Relaxed surfaces of PbY8Ta3O21 (C2)

Miller indices refer to the conventional cell with roughly a = 10.5 Å, b = 22.7 Å, c = 7.4 Å, beta = 90.0°. A slab's termination, or an adsorbate's site, needn't be the most stable one. Unless it was free, the lattice is the bulk crystal's, which may come from another functional.

A (111) slab (84 O, 4 Pb, 12 Ta and 32 Y atoms), relaxed in r2SCAN with the first 51 atoms held:
132
Lattice="12.5092 0 0 4.3988 12.0852 0 0 0 27.7384" pbc="T T F"
O 12.285 5.904 11.705
O 15.595 8.566 11.782
Ta 10.32 5.403 11.883
Y 12.684 11.386 11.929
O 4.934 2.254 11.986
O 8.573 4.648 12.059
O 5.086 10.571 12.098
O 13.133 1.954 12.218
Y 13.328 7.822 12.242
O 9.803 11.46 12.238
Y 10.987 1.647 12.569
O 8.641 1.518 12.699
Y 13.534 4.234 12.796
Ta 15.864 10.229 12.834
O 11.211 3.864 12.872
O 3.927 4.523 12.954
O 6.26 6.639 13.066
Y 4.004 6.785 13.249
O 13.869 9.935 13.247
Y 1.637 0.375 13.366
O 14.371 6.355 13.499
O 9.596 8.993 13.514
O 6.556 3.466 13.662
Ta 4.572 2.943 13.805
O 10.032 6.036 13.751
Pb 7.017 8.896 13.875
O 16.195 11.869 13.903
O 2.807 2.24 13.971
Y 7.686 5.395 14.193
O 12.174 7.98 14.199
O 3.927 9.048 14.225
O 11.912 11.674 14.253
Y 9.7 11.177 14.511
O 7.501 11.252 14.607
Pb 7.752 1.785 14.71
O 5.477 1.367 14.77
Ta 10.356 7.68 14.825
O 10.965 2.044 14.96
O 13.169 4.356 15.07
Y 10.911 4.265 15.204
Y 12.942 9.952 15.339
O 8.701 3.723 15.368
O 8.461 7.335 15.381
O 3.842 6.514 15.499
O 0.958 0.917 15.587
O 4.367 3.574 15.67
Ta 11.522 0.413 15.782
Y 13.947 6.373 15.846
O 10.629 9.343 15.884
O 14.196 11.697 15.954
O 6.517 5.499 16.162
O 9.664 4.403 7.728
O 10.074 1.377 7.925
Pb 7.319 4.355 8.132
O 11.951 6.83 8.401
O 12.439 3.346 8.54
Y 7.917 1.017 8.6
Pb 12.146 9.028 8.714
Ta 10.556 3.052 8.787
Y 9.825 6.596 8.841
O 7.654 6.326 8.857
O 9.995 8.756 9.027
O 15.509 9.64 9.202
Y 15.37 11.868 9.432
O 5.079 11.997 9.391
Y 12.949 5.341 9.517
O 8.525 2.822 9.578
O 14.576 6.954 9.603
O 3.615 1.987 9.729
O 5.45 8.404 9.702
O 13.123 11.666 9.741
O 8.567 11.016 9.846
Ta 3.544 8.055 9.978
O 6.34 1.081 10.098
Y 1.295 1.877 10.116
O 10.674 4.713 10.075
O 11.091 1.911 10.34
O 6.165 4.432 10.262
Y 6.357 10.495 10.276
Ta 4.541 0.549 10.748
Y 4.06 4.046 10.74
O 1.845 4.052 10.723
Y 6.566 6.697 10.734
O 4.353 6.37 10.939
O 9.656 7.029 11.116
O 11.987 9.317 11.149
Y 9.69 9.34 11.163
Y 7.245 2.916 11.44
O 2.704 0.297 11.476
O 14.998 11.58 11.622
O 7.374 8.934 11.787
O 6.236 8.913 15.833
Y 1.961 2.787 16.225
O 11.106 6.518 16.179
O 14.277 8.537 16.433
Y 4.014 8.695 16.446
O 4.218 10.872 16.685
O 7.524 1.749 16.825
Ta 4.745 5.111 16.844
Y 6.587 11.331 16.87
O 3.208 1.22 17.117
Y 5.221 1.751 17.142
O 2.775 4.899 17.306
Y 7.395 7.423 17.311
O 10.58 4.113 17.381
O 12.315 10.425 17.455
O 11.223 1.071 17.615
Y 8.358 3.882 17.613
O 8.546 9.33 17.611
Ta 10.338 9.878 17.762
O 10.02 11.725 17.834
Y 9.012 0.34 17.969
O 13.152 3.062 18.006
O 5.49 3.829 18.03
O 5.161 6.823 17.99
O 8.674 5.988 18.239
O 13.147 6.589 18.152
Y 10.891 6.156 18.379
Y 13.532 8.937 18.548
O 3.319 8.738 18.818
O 5.91 10.924 18.772
O 9.386 2.422 18.94
Ta 11.383 2.777 18.898
O 11.112 8.551 18.885
Y 13.95 4.872 19.127
Y 16.455 11.499 19.118
O 14.299 10.926 19.201
Ta 4.197 7.279 19.645
O 11.763 4.505 19.737
O 11.915 1.464 20.072
O 2.972 6.006 20.221
O 5.289 7.82 20.892

A (100) slab (84 O, 4 Pb, 12 Ta and 32 Y atoms), relaxed in r2SCAN with the first 54 atoms held:
132
Lattice="7.4406 0 0 0 22.7124 0 0 0 28.204" pbc="T T F"
O 1.868 7.625 12.194
O 1.858 15.165 12.155
O 1.863 22.687 12.192
O 3.946 1.41 12.832
O 7.284 6.047 12.765
O 3.867 9.267 12.757
O 1.75 11.373 12.784
O 4.01 13.723 12.807
O 7.232 13.661 12.766
O 7.139 16.58 12.814
O 3.909 16.658 12.782
O 1.868 18.944 12.815
O 7.273 21.127 12.76
O 4.03 21.27 12.805
O 7.116 1.278 12.851
O 4.09 6.391 12.861
O 7.085 8.853 12.872
O 5.73 11.358 12.896
O 1.694 3.776 12.959
O 5.736 3.802 13.028
O 5.582 18.919 12.955
Y 1.816 1.78 13.881
Y 1.928 5.825 13.903
Y 1.773 9.319 13.934
Y 1.891 13.417 13.933
Y 1.784 16.941 13.927
Y 1.917 20.93 13.902
Y 5.552 2.061 14.271
Y 5.659 5.585 14.277
Y 5.526 9.574 14.302
Y 5.627 13.136 14.323
Y 5.515 17.181 14.301
Y 5.67 20.676 14.27
O 1.861 7.563 15.249
O 5.749 15.132 15.245
O 1.707 15.158 15.176
O 1.713 0.002 15.308
O 3.353 17.747 15.343
O 0.358 20.21 15.332
O 5.693 0.017 15.42
O 0.211 2.305 15.438
O 3.433 2.366 15.397
O 0.304 5.224 15.39
O 3.535 5.302 15.422
O 5.575 7.588 15.389
O 0.17 9.771 15.444
O 3.413 9.914 15.399
O 0.328 12.634 15.353
O 3.497 12.766 15.372
O 0.159 17.403 15.439
O 3.576 20.623 15.447
O 5.585 3.809 16.049
O 5.581 11.331 16.012
O 5.575 18.981 16.01
O 5.684 7.608 7.992
O 5.605 15.183 7.971
O 5.637 22.68 7.981
Y 5.659 1.612 9.228
Y 5.519 5.97 9.239
Y 5.737 9.238 9.228
Y 5.556 13.561 9.208
Y 5.595 16.824 9.229
Y 5.57 21.048 9.221
O 5.738 3.784 9.918
O 3.481 6.346 10.095
O 5.736 11.425 10.113
O 5.604 18.912 10.097
O 0.233 1.444 10.193
O 3.62 1.403 10.156
O 0.275 9.095 10.216
O 3.736 9.354 10.233
O 0.177 13.576 10.227
O 3.579 13.647 10.187
O 0.215 16.678 10.15
O 0.12 21.065 10.241
O 3.555 21.059 10.241
O 0.088 6.008 10.252
O 3.624 16.752 10.256
O 5.606 15.167 10.849
O 5.6 7.637 10.853
O 5.593 22.652 10.866
Ta 0.057 0.02 11.405
Ta 0.069 7.629 11.417
Ta 3.691 7.644 11.407
Ta 3.681 15.12 11.423
Ta 0.06 15.313 11.421
Ta 3.666 22.603 11.382
Pb 3.791 3.475 11.468
Y 7.342 4.125 11.555
Y 3.884 11.128 11.556
Pb 7.367 11.822 11.565
Y 3.856 18.743 11.583
Y 7.341 19.235 11.575
Pb 0.076 0.465 16.639
Y 3.587 7.386 16.621
Y 0.103 7.879 16.629
Y 0.102 15.482 16.649
Y 3.559 22.484 16.648
Pb 3.652 14.831 16.736
Ta 3.762 3.764 16.781
Ta 7.383 3.957 16.783
Ta 3.777 11.247 16.822
Ta 7.387 11.376 16.799
Ta 3.752 19 16.797
Ta 7.375 18.985 16.787
O 1.85 11.296 17.338
O 1.837 3.81 17.355
O 1.843 18.993 17.351
O 3.819 5.396 17.948
O 7.266 2.22 17.977
O 3.864 2.29 18.017
O 3.888 9.703 17.963
O 7.324 9.708 17.963
O 3.824 12.759 18.048
O 7.211 12.8 18.011
O 7.355 17.365 17.952
O 7.168 20.451 17.988
O 3.707 20.71 17.971
O 1.707 0.069 18.091
O 7.228 5.322 18.054
O 1.839 7.556 18.107
O 3.962 17.702 18.109
O 1.705 15.14 18.286
Y 1.887 2.205 18.996
Y 1.849 5.467 18.975
Y 1.873 9.691 18.983
Y 1.785 12.968 18.976
Y 1.924 17.326 18.965
Y 1.706 20.594 18.976
O 1.838 3.827 20.233
O 1.806 11.324 20.223
O 1.759 18.964 20.212

A (11-1) slab (84 O, 4 Pb, 12 Ta and 32 Y atoms), relaxed in r2SCAN with the first 52 atoms held:
132
Lattice="12.5092 0 0 -4.3999 12.0869 0 0 0 27.7287" pbc="T T F"
Y 8.544 8.935 11.611
O 4.175 11.617 11.688
O 0.689 5.64 11.795
Y 1.026 0.346 11.912
O 4.369 3.293 11.857
Ta -1.043 6.437 11.949
O 9.471 6.909 12.134
O 6.232 9.611 12.07
O 1.809 10.06 12.223
O 11.212 0.508 12.253
O 6.558 1.371 12.448
Y 2.013 3.928 12.448
Y -0.333 10.317 12.521
O -2.618 10.399 12.693
O -0.471 8.072 12.759
Ta 4.573 1.637 12.921
O 5.198 7.396 12.984
Pb 2.619 7.77 12.991
O 7.548 4.93 13.273
Y 5.21 5.163 13.277
O 10.966 2.975 13.513
Y 2.869 11.411 13.512
O 2.808 1.967 13.563
O 3.109 5.363 13.667
Pb 7.754 2.795 13.825
O -1.312 5.818 13.818
O 7.776 8.306 13.801
Ta 5.958 8.985 13.94
O 4.936 0.038 14.029
O 4.063 9.608 14.141
O 5.479 2.955 14.216
O 0.625 0.336 14.264
Y 8.93 6.445 14.428
Y 10.989 0.751 14.477
O 0.96 3.856 14.455
O 8.642 0.908 14.571
O 6.664 10.584 14.797
Ta -0.986 4.167 14.897
O -0.556 9.922 14.909
Y -2.96 10.293 14.961
Y -0.394 7.673 15.19
O 1.862 7.531 15.376
Y 1.639 1.832 15.518
O 5.325 5.475 15.505
O -2.536 8.02 15.547
O 9.798 4.528 15.632
O 2.119 10.811 15.733
Y 2.195 5.325 15.801
O 5.634 8.341 15.796
Ta 0.292 11.476 15.886
O -0.712 2.496 15.962
O -1.648 12.016 16.07
O 9.651 1.797 6.858
O 7.576 12.063 7.529
O -1.435 7.484 7.677
O -1.251 10.547 7.98
Ta 10.761 1.264 8.095
O 0.656 4.913 8.532
Y -1.478 5.457 8.617
Y -3.409 10.931 8.63
O 1.095 8.464 8.76
Ta -0.894 8.827 8.84
O 3.812 2.532 8.872
O -0.868 2.728 8.906
O 9.036 4.845 9.002
Y 1.427 2.909 9.232
Y 4.06 0.125 9.337
O 1.876 12.052 9.511
O 1.824 0.556 9.599
O 5.083 9.919 9.727
O 9.824 0.788 9.755
Y 1.519 6.41 9.775
O -2.633 9.113 9.754
Ta 4.619 3.847 9.996
O 4.961 5.688 9.981
Y 2.158 9.936 10.047
O 6.403 3.278 10.08
O -0.697 7.115 10.126
O 2.638 4.424 10.321
O -0.089 10.157 10.32
Y 7.588 1.414 10.468
O 7.826 10.957 10.475
O 7.335 7.26 10.65
Y 5.331 7.822 10.635
O 3.025 7.848 10.807
Ta 5.847 11.178 10.909
O 10.708 4.837 10.971
Y 8.325 5.263 10.953
O 0.699 2.498 11.317
Y 10.906 2.631 11.319
O 3.894 0.477 11.564
O 8.731 2.881 11.806
O 7.534 2.9 16.104
O -0.087 5.508 16.124
O 7.913 6.402 16.348
Y 3.348 8.99 16.332
O 2.969 3.291 16.599
Y 5.358 3.353 16.585
O 10.504 0.368 16.725
O 5.319 1.022 16.681
Y 8.301 0.749 16.964
Ta 6.054 6.649 17.038
O 8.744 10.118 17.009
Y 6.511 10.158 17.011
O -0.52 7.953 17.426
Y 8.585 4.452 17.483
Y 9.277 7.923 17.649
O 4.415 10.494 17.562
O 4.252 7.148 17.698
O -0.09 10.775 17.682
Ta 11.357 1.972 17.784
O 6.398 5.025 17.949
O 6.971 8.097 18.045
O 9.502 2.358 18.128
O 1.856 5.569 18.057
O 2.053 8.908 18.217
Y -2.416 11.39 18.236
O 0.2 0.755 18.26
Y -0.417 5.815 18.326
O 9.906 5.956 18.385
O -0.48 3.554 18.488
O 4.949 2.765 18.742
O 7.271 0.337 18.877
Y 5.116 0.558 18.929
Pb 2.815 3.076 18.937
Ta 0.016 9.112 18.972
Y 2.649 7.085 19.151
O -1.873 9.421 19.209
O 2.949 0.894 19.273
Pb 3.28 10.46 19.606
O 0.496 7.436 19.833
O 0.854 10.498 20.035

A (130) slab (84 O, 4 Pb, 12 Ta and 32 Y atoms), relaxed in r2SCAN with the first 55 atoms held:
132
Lattice="7.4406 0 0 0.0026 19.4064 0 0 0 27.5704" pbc="T T F"
O 7.086 5.78 11.61
O 7.118 12.229 11.601
Ta 0.004 16.903 11.745
Y 1.785 0.47 11.809
Y 5.516 0.914 11.833
Ta 0.003 3.915 11.815
Ta 3.723 3.952 11.764
Ta 0.003 10.362 11.846
Y 1.819 13.358 11.798
Y 5.555 13.839 11.797
Y 1.775 6.914 11.854
Y 5.527 7.362 11.863
Ta 3.724 10.338 11.878
Ta 3.725 16.826 11.852
O 3.354 2.089 11.984
O 1.87 4.512 12.209
O 3.415 8.45 12.229
O 3.435 14.931 12.209
O 1.862 17.4 12.212
O 0.16 1.966 12.319
O 1.865 10.932 12.273
O 0.213 14.928 12.283
O 0.172 8.403 12.371
O 4.092 4.331 13.601
O 7.286 4.051 13.823
O 4.033 10.601 13.781
O 7.236 17.015 13.789
O 4.014 17.084 13.763
O 7.276 10.48 13.871
O 1.708 0.439 13.985
O 5.75 0.479 14.047
O 1.863 6.953 14.048
O 5.577 7.081 14.11
O 1.716 13.475 14.075
O 5.695 13.574 14.128
Pb 0.004 14.853 14.587
Y 0.003 1.866 14.655
Y 1.93 4.844 14.669
Y 0.003 8.29 14.716
Y 1.92 11.291 14.698
Y 1.894 17.819 14.67
Pb 3.723 1.592 15.035
Y 5.661 5.007 15.082
Y 3.724 8.024 15.086
Y 5.673 11.441 15.12
Y 3.725 14.509 15.062
Y 5.63 17.97 15.126
O 1.871 9.247 15.673
O 1.754 15.691 15.655
O 5.733 15.773 15.732
O 1.696 2.88 15.779
O 5.738 2.951 15.798
O 5.585 9.347 15.775
O 3.579 12.364 15.852
O 3.536 5.77 15.983
O 7.411 8.309 7.732
O 7.403 14.922 7.675
O 7.432 1.882 7.829
O 1.819 5.059 7.829
O 1.597 11.436 7.831
O 1.841 17.98 8.025
O 5.765 11.399 8.127
O 5.892 5.128 8.199
O 5.646 17.98 8.213
Pb 0.192 6.325 8.391
Y 1.78 9.492 8.525
Y 7.439 12.86 8.512
Y 1.765 15.833 8.526
Y 1.797 2.846 8.558
Y 0.02 19.224 8.678
Pb 3.782 12.396 8.789
Y 5.864 15.934 8.905
Y 5.901 2.988 8.991
Y 3.8 5.924 9.037
Y 5.817 9.492 9.047
Y 3.732 18.752 9.06
O 1.985 0.859 9.573
O 5.399 0.983 9.589
O 3.667 3.75 9.606
O 1.885 7.21 9.553
O 5.281 7.465 9.587
O 5.665 13.911 9.648
O 1.667 13.85 9.687
O 3.541 10.083 9.8
O 3.567 16.561 9.802
O 0.317 16.544 9.914
O 0.412 3.591 9.968
O 0.356 9.97 10.017
O 3.881 5.866 11.249
O 7.171 18.779 11.29
O 5.603 3.373 11.363
O 5.595 9.801 11.445
O 5.602 16.346 11.439
O 3.928 18.753 11.372
O 3.96 12.262 11.451
O 0.313 5.873 15.927
O 0.334 12.174 16.024
O 3.535 18.644 15.952
O 0.296 18.764 16.012
O 3.797 14.528 17.235
O 3.767 8.025 17.296
O 5.644 5.356 17.419
O 5.621 11.749 17.413
O 5.614 18.183 17.443
O 3.85 1.498 17.475
Ta 0.072 5.945 17.755
O 7.133 7.872 17.834
Ta 0.062 12.365 17.832
Ta 0.043 18.851 17.834
Y 1.857 2.512 17.936
Y 5.503 2.959 17.924
Y 1.826 8.989 17.924
Y 5.428 9.351 17.946
Ta 3.776 12.493 17.991
O 7.065 14.244 18.044
Y 1.802 15.429 17.951
Y 5.468 15.838 17.977
O 7.062 1.324 18.05
Ta 3.763 6.01 18.058
Ta 3.755 18.88 18.109
O 3.414 10.587 18.347
O 1.865 13.004 18.287
O 1.831 0 18.367
O 0.3 4.149 18.394
O 3.461 4.107 18.426
O 1.847 6.548 18.366
O 3.4 16.941 18.39
O 0.26 17.01 18.428
O 0.277 10.594 18.52
O 4.635 6.811 19.404
O 4.551 13.264 19.394
O 4.559 19.37 19.603
